Relaxed structures from a DFT study of an adlayer of CH on Ru/Si-terminated CsCl-type RuSi(110)

They can include metastable forms and reference structures, such as a clean host or a free molecule. Learned potentials proposed many of the starting structures, and made any amorphous part.

A slab (C8H8Ru32Si32), relaxed in rev-vdW-DF2 with the first 32 atoms held:
80
Lattice="10.1525 0 0 -3.3842 9.5719 0 0 0 22.5" pbc="T T F"
Ru 0.846 1.196 6
Si 3.384 1.196 6
Ru 5.922 1.196 6
Si 8.46 1.196 6
Si 0 3.59 6
Ru 2.538 3.59 6
Si 5.076 3.59 6
Ru 7.614 3.59 6
Ru -0.846 5.982 6
Si 1.692 5.982 6
Ru 4.23 5.982 6
Si 6.768 5.982 6
Si -1.692 8.375 6
Ru 0.846 8.375 6
Si 3.384 8.375 6
Ru 5.922 8.375 6
Si 0 0 8.072
Ru 2.538 0 8.072
Si 5.076 0 8.072
Ru 7.614 0 8.072
Ru -0.846 2.393 8.072
Si 1.692 2.393 8.072
Ru 4.23 2.393 8.072
Si 6.768 2.393 8.072
Si -1.692 4.786 8.072
Ru 0.846 4.786 8.072
Si 3.384 4.786 8.072
Ru 5.922 4.786 8.072
Ru -2.538 7.179 8.072
Si 0 7.179 8.072
Ru 2.538 7.179 8.072
Si 5.076 7.179 8.072
Ru 0.85 1.19 10.034
Ru 2.511 3.575 10.047
Ru 4.225 6.005 10.044
Ru 5.936 8.374 10.047
Si 3.382 1.23 10.104
Si 8.483 1.182 10.101
Si 1.729 5.957 10.149
Si 6.744 5.972 10.076
Si 3.4 8.383 10.131
Ru 5.925 1.207 10.19
Si 0.014 3.584 10.157
Si 5.042 3.61 10.166
Ru 7.652 3.587 10.17
Ru -0.833 5.996 10.243
Si -1.733 8.405 10.166
Ru 0.83 8.388 10.204
Ru 2.41 0.061 12.146
Ru -0.702 2.337 12.117
Ru 4.162 2.492 12.144
Ru 5.843 4.823 12.111
Ru 4.309 9.463 12.113
Ru 1.04 4.707 12.219
Ru 2.668 7.096 12.191
Si -0.031 7.204 12.218
Ru 7.471 7.244 12.154
Si 4.866 0.216 12.276
Si 7.048 2.202 12.263
Si 8.27 4.883 12.266
Si 10.054 0.003 12.507
Si 1.833 2.46 12.466
Si 5.019 6.993 12.464
Si 3.582 5.037 12.803
C 5.821 3.061 13.278
C -0.644 4.064 13.309
C 2.685 8.888 13.307
C 0.877 1.233 13.442
C 1.169 6.385 13.394
C -1.211 8.002 13.384
C 5.818 8.271 13.493
C 2.666 3.707 13.603
H 5.734 3.129 14.368
H -0.589 3.986 14.401
H 2.759 8.89 14.4
H 0.896 1.254 14.539
H 1.074 6.422 14.484
H -1.332 8.075 14.47
H 5.809 8.262 14.59
H 2.542 3.553 14.682

A slab (C9H9Ru32Si32), relaxed in rev-vdW-DF2 with the first 32 atoms held:
82
Lattice="10.1525 0 0 -3.3842 9.5719 0 0 0 22.5" pbc="T T F"
Ru 0.846 1.196 6
Si 3.384 1.196 6
Ru 5.922 1.196 6
Si 8.46 1.196 6
Si 0 3.59 6
Ru 2.538 3.59 6
Si 5.076 3.59 6
Ru 7.614 3.59 6
Ru -0.846 5.982 6
Si 1.692 5.982 6
Ru 4.23 5.982 6
Si 6.768 5.982 6
Si -1.692 8.375 6
Ru 0.846 8.375 6
Si 3.384 8.375 6
Ru 5.922 8.375 6
Si 0 0 8.072
Ru 2.538 0 8.072
Si 5.076 0 8.072
Ru 7.614 0 8.072
Ru -0.846 2.393 8.072
Si 1.692 2.393 8.072
Ru 4.23 2.393 8.072
Si 6.768 2.393 8.072
Si -1.692 4.786 8.072
Ru 0.846 4.786 8.072
Si 3.384 4.786 8.072
Ru 5.922 4.786 8.072
Ru -2.538 7.179 8.072
Si 0 7.179 8.072
Ru 2.538 7.179 8.072
Si 5.076 7.179 8.072
Ru 0.838 1.22 10.073
Si 3.359 1.182 10.088
Si 8.479 1.182 10.145
Si 0.002 3.591 10.143
Ru 2.551 3.584 10.057
Si 5.044 3.612 10.149
Si 1.699 5.977 10.084
Ru 4.241 5.972 10.057
Si 6.772 6.01 10.088
Si 3.383 8.372 10.143
Ru 5.898 8.376 10.073
Ru 5.93 1.196 10.22
Ru 7.616 3.58 10.219
Ru -0.847 5.979 10.184
Si -1.709 8.387 10.161
Ru 0.848 8.376 10.184
Ru 2.453 0.034 12.12
Ru 4.175 2.471 12.138
Ru 0.928 4.693 12.098
Ru 5.828 4.809 12.138
Ru 2.651 7.13 12.098
Ru 7.552 7.245 12.12
Ru -0.718 2.294 12.207
Si 6.748 2.406 12.203
Ru 4.365 9.481 12.207
Si 4.847 0.105 12.284
Si 3.328 4.823 12.349
Si 8.284 4.964 12.283
Si 0.246 7.004 12.261
Si 1.731 2.312 12.408
Si 5.163 7.165 12.408
Si -3.367 9.557 12.531
C -0.667 4.081 13.312
C -0.963 7.857 13.295
C 2.696 8.838 13.312
C 7.904 1.588 13.384
C 5.595 3.22 13.413
C 2.544 3.581 13.408
C 4.237 5.975 13.408
C 0.889 1.185 13.548
C 5.945 8.335 13.549
H -0.559 4.042 14.402
H -1.06 7.926 14.384
H 2.77 8.749 14.402
H 7.881 1.604 14.479
H 5.489 3.296 14.502
H 2.55 3.595 14.503
H 4.225 5.964 14.504
H 0.926 1.223 14.641
H 5.921 8.287 14.642

A slab (C9H9Ru32Si32), relaxed in rev-vdW-DF2 with the first 32 atoms held:
82
Lattice="10.1525 0 0 -3.3842 9.5719 0 0 0 22.5" pbc="T T F"
Ru 0.846 1.196 6
Si 3.384 1.196 6
Ru 5.922 1.196 6
Si 8.46 1.196 6
Si 0 3.59 6
Ru 2.538 3.59 6
Si 5.076 3.59 6
Ru 7.614 3.59 6
Ru -0.846 5.982 6
Si 1.692 5.982 6
Ru 4.23 5.982 6
Si 6.768 5.982 6
Si -1.692 8.375 6
Ru 0.846 8.375 6
Si 3.384 8.375 6
Ru 5.922 8.375 6
Si 0 0 8.072
Ru 2.538 0 8.072
Si 5.076 0 8.072
Ru 7.614 0 8.072
Ru -0.846 2.393 8.072
Si 1.692 2.393 8.072
Ru 4.23 2.393 8.072
Si 6.768 2.393 8.072
Si -1.692 4.786 8.072
Ru 0.846 4.786 8.072
Si 3.384 4.786 8.072
Ru 5.922 4.786 8.072
Ru -2.538 7.179 8.072
Si 0 7.179 8.072
Ru 2.538 7.179 8.072
Si 5.076 7.179 8.072
Ru 4.211 6.001 10.048
Ru 5.899 8.387 10.047
Ru 0.841 1.181 10.078
Si 8.464 1.214 10.141
Ru 2.551 3.599 10.078
Si 5.071 3.619 10.103
Si 1.677 5.973 10.142
Si 6.748 5.997 10.125
Si -1.722 8.371 10.103
Si 3.403 8.362 10.131
Si 3.341 1.227 10.162
Ru 5.924 1.191 10.211
Si -0.005 3.593 10.155
Ru 7.632 3.573 10.174
Ru -0.825 5.971 10.174
Ru 0.852 8.376 10.211
Ru 5.868 4.8 12.056
Ru 7.583 7.225 12.056
Ru 2.52 0.074 12.161
Ru -0.711 2.292 12.172
Ru 4.154 2.385 12.16
Ru 0.986 4.692 12.172
Ru 2.691 7.072 12.183
Si 1.728 9.547 12.171
Ru 4.381 9.463 12.183
Si 6.601 2.54 12.295
Si 8.259 4.928 12.28
Si -0.195 7.287 12.294
Si 3.424 4.7 12.398
Si 5.148 7.128 12.38
Si -3.29 9.563 12.399
Si 1.697 2.39 12.475
C 7.808 1.666 13.321
C -0.674 4.066 13.3
C 1.031 6.441 13.321
C 3.989 0.769 13.417
C 4.287 5.927 13.421
C 5.994 8.34 13.422
C 2.875 8.736 13.382
C 0.881 1.167 13.527
C 2.578 3.567 13.527
H 7.867 1.63 14.414
H -0.628 4.033 14.394
H 1.085 6.398 14.414
H 3.945 0.805 14.511
H 4.305 5.898 14.515
H 6.025 8.333 14.516
H 2.841 8.76 14.476
H 0.868 1.141 14.621
H 2.599 3.586 14.62

A slab (C9H9Ru32Si32), relaxed in rev-vdW-DF2 with the first 32 atoms held:
82
Lattice="10.1525 0 0 -3.3842 9.5719 0 0 0 22.5" pbc="T T F"
Ru 0.846 1.196 6
Si 3.384 1.196 6
Ru 5.922 1.196 6
Si 8.46 1.196 6
Si 0 3.59 6
Ru 2.538 3.59 6
Si 5.076 3.59 6
Ru 7.614 3.59 6
Ru -0.846 5.982 6
Si 1.692 5.982 6
Ru 4.23 5.982 6
Si 6.768 5.982 6
Si -1.692 8.375 6
Ru 0.846 8.375 6
Si 3.384 8.375 6
Ru 5.922 8.375 6
Si 0 0 8.072
Ru 2.538 0 8.072
Si 5.076 0 8.072
Ru 7.614 0 8.072
Ru -0.846 2.393 8.072
Si 1.692 2.393 8.072
Ru 4.23 2.393 8.072
Si 6.768 2.393 8.072
Si -1.692 4.786 8.072
Ru 0.846 4.786 8.072
Si 3.384 4.786 8.072
Ru 5.922 4.786 8.072
Ru -2.538 7.179 8.072
Si 0 7.179 8.072
Ru 2.538 7.179 8.072
Si 5.076 7.179 8.072
Ru 2.56 3.605 10.046
Ru 4.221 5.979 10.027
Ru 0.856 1.186 10.095
Si 5.075 3.615 10.101
Si 1.686 5.955 10.085
Si 6.754 5.993 10.114
Si 3.413 8.361 10.134
Ru 5.883 8.376 10.079
Si 3.343 1.216 10.153
Ru 5.922 1.188 10.211
Si 8.471 1.212 10.155
Si 0.001 3.573 10.161
Ru 7.633 3.57 10.176
Ru -0.843 5.983 10.184
Si -1.704 8.378 10.152
Ru 0.838 8.383 10.204
Ru 4.118 2.408 12.131
Ru 0.923 4.687 12.102
Ru 5.857 4.831 12.054
Ru 2.664 7.145 12.098
Ru 7.575 7.278 12.113
Ru 2.451 0.074 12.242
Ru -0.74 2.301 12.197
Si 1.708 9.547 12.167
Ru 4.341 9.497 12.218
Si 6.551 2.558 12.268
Si 3.344 4.739 12.289
Si 8.249 4.979 12.275
Si 0.237 6.968 12.289
Si 5.192 7.212 12.362
Si 0.023 0.024 12.547
Si 1.653 2.349 12.537
C 7.758 1.719 13.328
C -0.71 4.091 13.299
C 4.253 5.964 13.276
C -0.965 7.829 13.326
C 3.986 0.805 13.404
C 2.833 8.734 13.398
C 2.555 3.604 13.461
C 5.935 8.36 13.541
C 0.853 1.185 13.649
H 7.797 1.705 14.423
H -0.634 4.053 14.392
H 4.257 5.921 14.371
H -1.049 7.855 14.419
H 3.998 0.811 14.499
H 2.845 8.711 14.493
H 2.606 3.678 14.552
H 5.911 8.312 14.634
H 0.847 1.18 14.742

A slab (C9H9Ru32Si32), relaxed in rev-vdW-DF2 with the first 32 atoms held:
82
Lattice="10.1525 0 0 -3.3842 9.5719 0 0 0 22.5" pbc="T T F"
Ru 0.846 1.196 6
Si 3.384 1.196 6
Ru 5.922 1.196 6
Si 8.46 1.196 6
Si 0 3.59 6
Ru 2.538 3.59 6
Si 5.076 3.59 6
Ru 7.614 3.59 6
Ru -0.846 5.982 6
Si 1.692 5.982 6
Ru 4.23 5.982 6
Si 6.768 5.982 6
Si -1.692 8.375 6
Ru 0.846 8.375 6
Si 3.384 8.375 6
Ru 5.922 8.375 6
Si 0 0 8.072
Ru 2.538 0 8.072
Si 5.076 0 8.072
Ru 7.614 0 8.072
Ru -0.846 2.393 8.072
Si 1.692 2.393 8.072
Ru 4.23 2.393 8.072
Si 6.768 2.393 8.072
Si -1.692 4.786 8.072
Ru 0.846 4.786 8.072
Si 3.384 4.786 8.072
Ru 5.922 4.786 8.072
Ru -2.538 7.179 8.072
Si 0 7.179 8.072
Ru 2.538 7.179 8.072
Si 5.076 7.179 8.072
Ru 0.849 1.202 10.037
Ru 2.521 3.566 10.026
Si 3.37 1.213 10.08
Si 0.02 3.582 10.08
Ru 4.245 6.004 10.076
Si 6.789 5.978 10.119
Si 3.373 8.393 10.119
Ru 5.918 8.369 10.119
Ru 5.923 1.224 10.228
Si 8.5 1.172 10.153
Si 5.023 3.639 10.158
Ru 7.639 3.587 10.199
Si 1.756 5.949 10.158
Ru -0.82 5.993 10.229
Si -1.728 8.405 10.153
Ru 0.835 8.398 10.199
Ru 2.407 0.068 12.128
Ru -0.739 2.292 12.128
Ru 4.137 2.537 12.149
Ru 1.013 4.745 12.149
Si 6.785 2.396 12.2
Ru 5.828 4.859 12.199
Ru 2.638 7.114 12.2
Si -0.003 7.196 12.201
Ru 7.506 7.236 12.218
Ru 4.32 9.488 12.217
Si 4.813 0.22 12.295
Si 1.746 2.469 12.342
Si -1.397 4.611 12.296
Si 5.02 7.099 12.357
Si 6.704 9.481 12.563
Si 3.635 5.141 12.919
C 7.514 5.456 13.326
C 2.639 8.903 13.326
C 0.869 1.229 13.41
C 7.937 1.612 13.404
C 5.61 3.207 13.414
C 1.153 6.357 13.415
C -1.126 8.022 13.403
C 2.638 3.73 13.477
C 5.814 8.222 13.566
H 7.496 5.487 14.422
H 2.675 8.898 14.422
H 0.916 1.296 14.504
H 7.97 1.581 14.498
H 5.627 3.16 14.508
H 2.481 3.508 14.543
H 1.105 6.357 14.508
H -1.165 8.042 14.498
H 5.774 8.165 14.659

A slab (C10H10Ru32Si32), relaxed in rev-vdW-DF2 with the first 32 atoms held:
84
Lattice="10.1525 0 0 -3.3842 9.5719 0 0 0 22.5" pbc="T T F"
Ru 0.846 1.196 6
Si 3.384 1.196 6
Ru 5.922 1.196 6
Si 8.46 1.196 6
Si 0 3.59 6
Ru 2.538 3.59 6
Si 5.076 3.59 6
Ru 7.614 3.59 6
Ru -0.846 5.982 6
Si 1.692 5.982 6
Ru 4.23 5.982 6
Si 6.768 5.982 6
Si -1.692 8.375 6
Ru 0.846 8.375 6
Si 3.384 8.375 6
Ru 5.922 8.375 6
Si 0 0 8.072
Ru 2.538 0 8.072
Si 5.076 0 8.072
Ru 7.614 0 8.072
Ru -0.846 2.393 8.072
Si 1.692 2.393 8.072
Ru 4.23 2.393 8.072
Si 6.768 2.393 8.072
Si -1.692 4.786 8.072
Ru 0.846 4.786 8.072
Si 3.384 4.786 8.072
Ru 5.922 4.786 8.072
Ru -2.538 7.179 8.072
Si 0 7.179 8.072
Ru 2.538 7.179 8.072
Si 5.076 7.179 8.072
Ru 0.829 1.221 10.079
Si 3.354 1.183 10.079
Si 8.46 1.172 10.131
Si 0.026 3.576 10.117
Ru 2.538 3.59 10.053
Si 5.05 3.603 10.117
Si 1.722 5.997 10.079
Ru 4.247 5.958 10.079
Si 6.768 6.007 10.131
Si -1.692 8.376 10.137
Si 3.384 8.375 10.137
Ru 5.922 8.376 10.112
Ru 5.931 1.207 10.22
Ru -0.855 5.973 10.22
Ru 0.846 8.375 10.175
Ru 7.614 3.59 10.271
Ru 2.442 0.007 12.094
Ru 4.168 2.511 12.1
Ru 0.907 4.668 12.1
Ru 2.634 7.172 12.094
Ru -0.706 2.297 12.212
Si 6.724 2.391 12.239
Si -1.649 4.788 12.239
Ru 5.781 4.882 12.213
Ru 7.499 7.242 12.216
Ru 4.345 9.509 12.216
Si 4.811 0.142 12.292
Si 1.755 2.297 12.341
Si 3.32 4.883 12.341
Si 0.265 7.037 12.293
Si 5.077 7.214 12.459
Si 6.767 9.537 12.456
C -0.959 7.873 13.325
C 2.651 8.879 13.325
C 7.904 1.599 13.403
C 5.559 3.221 13.417
C 2.538 3.59 13.35
C -0.484 3.958 13.417
C 7.324 5.58 13.403
C 0.897 1.165 13.471
C 4.179 6.014 13.472
C 5.922 8.376 13.561
H 2.538 3.589 14.446
H -1.024 7.937 14.417
H 2.716 8.816 14.417
H 7.91 1.596 14.498
H 5.492 3.263 14.51
H -0.418 3.916 14.511
H 7.318 5.583 14.498
H 0.918 1.183 14.565
H 4.159 5.994 14.566
H 5.923 8.377 14.654

A slab (C10H10Ru32Si32), relaxed in rev-vdW-DF2 with the first 32 atoms held:
84
Lattice="10.1525 0 0 -3.3842 9.5719 0 0 0 22.5" pbc="T T F"
Ru 0.846 1.196 6
Si 3.384 1.196 6
Ru 5.922 1.196 6
Si 8.46 1.196 6
Si 0 3.59 6
Ru 2.538 3.59 6
Si 5.076 3.59 6
Ru 7.614 3.59 6
Ru -0.846 5.982 6
Si 1.692 5.982 6
Ru 4.23 5.982 6
Si 6.768 5.982 6
Si -1.692 8.375 6
Ru 0.846 8.375 6
Si 3.384 8.375 6
Ru 5.922 8.375 6
Si 0 0 8.072
Ru 2.538 0 8.072
Si 5.076 0 8.072
Ru 7.614 0 8.072
Ru -0.846 2.393 8.072
Si 1.692 2.393 8.072
Ru 4.23 2.393 8.072
Si 6.768 2.393 8.072
Si -1.692 4.786 8.072
Ru 0.846 4.786 8.072
Si 3.384 4.786 8.072
Ru 5.922 4.786 8.072
Ru -2.538 7.179 8.072
Si 0 7.179 8.072
Ru 2.538 7.179 8.072
Si 5.076 7.179 8.072
Ru 0.847 1.207 10.088
Si 3.37 1.206 10.077
Si 8.478 1.184 10.129
Si -0.011 3.597 10.126
Ru 2.528 3.585 10.088
Si 5.037 3.618 10.141
Si 1.709 5.97 10.129
Ru 4.231 5.993 10.088
Si 6.755 5.992 10.077
Si -1.732 8.404 10.141
Si 3.374 8.383 10.126
Ru 5.913 8.37 10.088
Ru 5.929 1.193 10.213
Ru 7.62 3.584 10.213
Ru -0.839 5.979 10.212
Ru 0.851 8.37 10.212
Ru 4.211 2.466 12.14
Ru 5.847 4.78 12.139
Ru -2.558 7.252 12.139
Ru -0.921 9.566 12.14
Ru -0.708 2.301 12.185
Si 6.779 2.386 12.181
Ru 0.978 4.687 12.185
Ru 2.675 7.087 12.185
Si 0.01 7.171 12.18
Ru 4.362 9.472 12.185
Si 4.878 0.14 12.316
Si 8.263 4.926 12.316
Si 1.773 2.335 12.373
Si 3.392 4.78 12.405
Si 5.157 7.122 12.373
Si -3.376 9.566 12.409
C -0.669 4.062 13.335
C 2.715 8.849 13.335
C 7.921 1.578 13.377
C 5.651 3.184 13.429
C 1.153 6.364 13.377
C -1.117 7.967 13.429
C 0.896 1.173 13.46
C 2.577 3.55 13.458
C 4.28 5.959 13.458
C 5.961 8.335 13.46
H -0.599 4.013 14.428
H 2.786 8.799 14.428
H 7.914 1.583 14.471
H 5.589 3.228 14.523
H 1.145 6.37 14.472
H -1.179 8.011 14.522
H 0.917 1.18 14.555
H 2.579 3.53 14.553
H 4.3 5.963 14.552
H 5.963 8.314 14.554

A slab (C10H10Ru32Si32), relaxed in rev-vdW-DF2 with the first 32 atoms held:
84
Lattice="10.1525 0 0 -3.3842 9.5719 0 0 0 22.5" pbc="T T F"
Ru 0.846 1.196 6
Si 3.384 1.196 6
Ru 5.922 1.196 6
Si 8.46 1.196 6
Si 0 3.59 6
Ru 2.538 3.59 6
Si 5.076 3.59 6
Ru 7.614 3.59 6
Ru -0.846 5.982 6
Si 1.692 5.982 6
Ru 4.23 5.982 6
Si 6.768 5.982 6
Si -1.692 8.375 6
Ru 0.846 8.375 6
Si 3.384 8.375 6
Ru 5.922 8.375 6
Si 0 0 8.072
Ru 2.538 0 8.072
Si 5.076 0 8.072
Ru 7.614 0 8.072
Ru -0.846 2.393 8.072
Si 1.692 2.393 8.072
Ru 4.23 2.393 8.072
Si 6.768 2.393 8.072
Si -1.692 4.786 8.072
Ru 0.846 4.786 8.072
Si 3.384 4.786 8.072
Ru 5.922 4.786 8.072
Ru -2.538 7.179 8.072
Si 0 7.179 8.072
Ru 2.538 7.179 8.072
Si 5.076 7.179 8.072
Ru 0.857 1.211 10.055
Si 3.371 1.206 10.069
Si 8.486 1.169 10.134
Si 0.013 3.58 10.069
Ru 2.528 3.575 10.054
Si 5.05 3.616 10.134
Si 1.726 5.967 10.134
Ru 4.23 5.982 10.123
Si 6.779 5.975 10.134
Si -1.726 8.391 10.134
Si 3.373 8.383 10.134
Ru 5.923 8.376 10.123
Ru 5.926 1.195 10.214
Ru 7.61 3.591 10.214
Ru -0.849 5.986 10.214
Ru 0.848 8.371 10.214
Ru 2.421 0.024 12.109
Ru -0.784 2.291 12.109
Ru 4.167 2.494 12.109
Ru 0.962 4.761 12.109
Si 6.768 2.393 12.18
Ru 5.834 4.854 12.219
Ru 2.632 7.118 12.219
Si -0.001 7.179 12.18
Ru 7.52 7.239 12.219
Ru 4.318 9.503 12.219
Si 4.828 0.175 12.305
Si 1.692 2.392 12.293
Si -1.445 4.61 12.305
Si 3.421 4.838 12.431
Si 6.73 9.518 12.43
Si 5.075 7.178 12.467
C 7.501 5.463 13.348
C 2.651 8.893 13.348
C 0.85 1.203 13.38
C 7.918 1.618 13.405
C 5.618 3.168 13.405
C 2.532 3.582 13.381
C 1.113 6.353 13.405
C -1.115 8.005 13.405
C 4.238 5.993 13.553
C 5.913 8.363 13.553
H 7.447 5.501 14.442
H 2.705 8.855 14.442
H 0.874 1.237 14.475
H 7.944 1.593 14.499
H 5.592 3.193 14.499
H 2.507 3.546 14.475
H 1.145 6.337 14.5
H -1.147 8.021 14.5
H 4.243 6 14.647
H 5.908 8.357 14.646

A slab (C10H10Ru32Si32), relaxed in rev-vdW-DF2 with the first 32 atoms held:
84
Lattice="10.1525 0 0 -3.3842 9.5719 0 0 0 22.5" pbc="T T F"
Ru 0.846 1.196 6
Si 3.384 1.196 6
Ru 5.922 1.196 6
Si 8.46 1.196 6
Si 0 3.59 6
Ru 2.538 3.59 6
Si 5.076 3.59 6
Ru 7.614 3.59 6
Ru -0.846 5.982 6
Si 1.692 5.982 6
Ru 4.23 5.982 6
Si 6.768 5.982 6
Si -1.692 8.375 6
Ru 0.846 8.375 6
Si 3.384 8.375 6
Ru 5.922 8.375 6
Si 0 0 8.072
Ru 2.538 0 8.072
Si 5.076 0 8.072
Ru 7.614 0 8.072
Ru -0.846 2.393 8.072
Si 1.692 2.393 8.072
Ru 4.23 2.393 8.072
Si 6.768 2.393 8.072
Si -1.692 4.786 8.072
Ru 0.846 4.786 8.072
Si 3.384 4.786 8.072
Ru 5.922 4.786 8.072
Ru -2.538 7.179 8.072
Si 0 7.179 8.072
Ru 2.538 7.179 8.072
Si 5.076 7.179 8.072
Ru 0.827 1.21 10.049
Si 3.352 1.188 10.093
Si 8.465 1.174 10.119
Si 0.022 3.593 10.119
Ru 2.521 3.586 10.083
Si 5.043 3.6 10.129
Si 1.692 5.999 10.136
Ru 4.249 5.969 10.104
Si 6.747 6.011 10.129
Si -1.694 8.408 10.093
Si 3.368 8.37 10.136
Ru 5.92 8.393 10.083
Ru 5.935 1.203 10.219
Ru -0.849 5.969 10.219
Ru 0.865 8.362 10.173
Ru 7.614 3.589 10.265
Ru 2.499 0.027 12.047
Ru 4.203 2.494 12.127
Ru 7.51 7.171 12.127
Ru -0.67 2.268 12.177
Si 6.78 2.357 12.228
Ru 0.979 4.684 12.191
Si -1.655 4.787 12.228
Ru 5.826 4.854 12.244
Ru 2.653 7.097 12.163
Ru 4.371 9.481 12.191
Si 4.86 0.133 12.291
Si -0.198 7.338 12.291
Si 1.799 2.369 12.359
Si 3.395 4.814 12.438
Si 5.053 7.159 12.439
Si -3.326 9.479 12.359
C 1.013 6.473 13.313
C 2.696 8.852 13.313
C 0.931 1.136 13.37
C 7.967 1.56 13.389
C 5.629 3.165 13.425
C -0.507 3.934 13.389
C 7.353 5.602 13.425
C 2.578 3.567 13.472
C 4.224 5.987 13.541
C 5.956 8.345 13.473
H 1.083 6.442 14.407
H 2.747 8.796 14.406
H 0.95 1.122 14.465
H 7.976 1.562 14.484
H 5.578 3.183 14.519
H -0.506 3.924 14.484
H 7.319 5.645 14.519
H 2.579 3.545 14.566
H 4.22 5.989 14.635
H 5.978 8.352 14.567

A slab (C12H12Ru32Si32), relaxed in rev-vdW-DF2 with the first 32 atoms held:
88
Lattice="10.1525 0 0 -3.3842 9.5719 0 0 0 22.5" pbc="T T F"
Ru 0.846 1.196 6
Si 3.384 1.196 6
Ru 5.922 1.196 6
Si 8.46 1.196 6
Si 0 3.59 6
Ru 2.538 3.59 6
Si 5.076 3.59 6
Ru 7.614 3.59 6
Ru -0.846 5.982 6
Si 1.692 5.982 6
Ru 4.23 5.982 6
Si 6.768 5.982 6
Si -1.692 8.375 6
Ru 0.846 8.375 6
Si 3.384 8.375 6
Ru 5.922 8.375 6
Si 0 0 8.072
Ru 2.538 0 8.072
Si 5.076 0 8.072
Ru 7.614 0 8.072
Ru -0.846 2.393 8.072
Si 1.692 2.393 8.072
Ru 4.23 2.393 8.072
Si 6.768 2.393 8.072
Si -1.692 4.786 8.072
Ru 0.846 4.786 8.072
Si 3.384 4.786 8.072
Ru 5.922 4.786 8.072
Ru -2.538 7.179 8.072
Si 0 7.179 8.072
Ru 2.538 7.179 8.072
Si 5.076 7.179 8.072
Ru 0.846 1.196 10.096
Si 3.376 1.204 10.091
Si 8.472 1.19 10.092
Si 0.011 3.583 10.092
Ru 2.538 3.589 10.096
Si 5.068 3.596 10.092
Si 1.703 5.976 10.091
Ru 4.23 5.982 10.096
Si 6.76 5.99 10.092
Si -1.7 8.383 10.092
Si 3.395 8.368 10.092
Ru 5.922 8.375 10.096
Ru 5.925 1.197 10.272
Ru 7.617 3.59 10.273
Ru -0.844 5.983 10.272
Ru 0.848 8.376 10.272
Ru 2.402 0.1 12.182
Ru -0.704 2.296 12.183
Ru 4.094 2.493 12.182
Ru 0.988 4.689 12.182
Ru 5.786 4.886 12.182
Ru 2.68 7.082 12.183
Ru 7.478 7.279 12.182
Ru 4.373 9.475 12.183
Si 5.078 0.002 12.265
Si 6.771 2.394 12.265
Si -1.689 4.787 12.265
Si 0.004 7.179 12.265
Si 0.003 0.003 12.401
Si 1.695 2.395 12.4
Si 3.388 4.789 12.399
Si 5.08 7.182 12.401
C 3.902 0.835 13.384
C 7.949 1.562 13.384
C 5.594 3.228 13.383
C -0.511 3.955 13.384
C 7.286 5.621 13.383
C 1.182 6.348 13.385
C -1.174 8.013 13.383
C 2.873 8.742 13.384
C 0.851 1.199 13.471
C 2.543 3.592 13.469
C 4.234 5.985 13.471
C 5.927 8.378 13.472
H 3.853 0.869 14.478
H 7.996 1.529 14.478
H 5.546 3.261 14.477
H -0.464 3.922 14.478
H 7.238 5.654 14.477
H 1.228 6.314 14.479
H -1.222 8.046 14.477
H 2.919 8.709 14.477
H 0.855 1.202 14.565
H 2.546 3.594 14.563
H 4.237 5.987 14.565
H 5.93 8.38 14.566

A slab (C12H12Ru32Si32), relaxed in rev-vdW-DF2 with the first 32 atoms held:
88
Lattice="10.1525 0 0 -3.3842 9.5719 0 0 0 22.5" pbc="T T F"
Ru 0.846 1.196 6
Si 3.384 1.196 6
Ru 5.922 1.196 6
Si 8.46 1.196 6
Si 0 3.59 6
Ru 2.538 3.59 6
Si 5.076 3.59 6
Ru 7.614 3.59 6
Ru -0.846 5.982 6
Si 1.692 5.982 6
Ru 4.23 5.982 6
Si 6.768 5.982 6
Si -1.692 8.375 6
Ru 0.846 8.375 6
Si 3.384 8.375 6
Ru 5.922 8.375 6
Si 0 0 8.072
Ru 2.538 0 8.072
Si 5.076 0 8.072
Ru 7.614 0 8.072
Ru -0.846 2.393 8.072
Si 1.692 2.393 8.072
Ru 4.23 2.393 8.072
Si 6.768 2.393 8.072
Si -1.692 4.786 8.072
Ru 0.846 4.786 8.072
Si 3.384 4.786 8.072
Ru 5.922 4.786 8.072
Ru -2.538 7.179 8.072
Si 0 7.179 8.072
Ru 2.538 7.179 8.072
Si 5.076 7.179 8.072
Ru 0.883 1.165 10.053
Si 3.416 1.172 10.117
Si 8.436 1.251 10.135
Ru 2.548 3.578 10.068
Si -0.057 3.693 10.059
Si 1.667 6.036 10.135
Ru 4.268 5.951 10.053
Si 6.8 5.958 10.117
Ru 5.933 8.363 10.067
Si 3.327 8.479 10.059
Ru 5.862 1.205 10.164
Si 5.117 3.608 10.203
Ru 7.586 3.556 10.172
Ru -0.906 5.991 10.164
Ru 0.818 8.342 10.173
Si -1.652 8.394 10.203
Ru -0.626 2.386 12.044
Ru 2.758 7.171 12.044
Ru 7.765 0.046 12.09
Ru 0.997 4.832 12.091
Si 0.058 0.136 12.215
Ru 2.474 0.134 12.225
Si 1.762 2.516 12.204
Ru 4.14 2.621 12.191
Si 3.442 4.921 12.214
Ru 5.858 4.918 12.226
Si 5.146 7.302 12.203
Ru 7.525 7.407 12.191
Si 5.605 0.728 12.669
Si -1.164 5.513 12.668
Si 7.354 3.073 12.979
Si 0.587 7.859 12.976
C 0.893 1.357 13.32
C 2.529 3.75 13.321
C 4.278 6.143 13.319
C 5.913 8.536 13.321
C 8.268 1.519 13.422
C 1.5 6.304 13.423
C 7.634 4.725 13.623
C 0.866 9.511 13.622
C 5.154 3.621 13.714
C -1.614 8.407 13.713
C 5.784 2.36 13.836
C -0.983 7.147 13.834
H 8.62 1.266 14.435
H 0.891 1.445 14.412
H 2.51 3.758 14.414
H 1.852 6.051 14.436
H 4.276 6.23 14.411
H 5.893 8.543 14.415
H 4.024 0.318 14.626
H 4.686 4.085 14.588
H 7.408 5.106 14.626
H -2.083 8.87 14.588
H 5.749 1.869 14.825
H -1.016 6.655 14.822
